Relaxed crystal structures

WCr3Pt4 (C2/m), relaxed in r2SCAN:
{"group": "C2/m", "cell": {"a": 9.212, "b": 5.844, "c": 5.462, "beta": 125.96}, "sites": [["W", "2a", 0, 0, 0], ["Cr", "2b", 0, 0.5, 0], ["Cr", "4f", 0.25, 0.25, 0.5], ["Pt", "2c", 0, 0, 0.5], ["Pt", "2d", 0, 0.5, 0.5], ["Pt", "4e", 0.25, 0.25, 0]]}
